Relaxed crystal structures

Li2GeO3 (Cmc21), relaxed in HSEsol:
{"group": "Cmc2_1", "cell": {"a": 9.537, "b": 5.42, "c": 4.808}, "sites": [["Li", "8b", 0.1763, 0.1571, 0], ["Ge", "4a", 0, 0.3211, 0.4912], ["O", "4a", 0, 0.3664, 0.8622], ["O", "8b", 0.153, 0.1815, 0.3976]]}
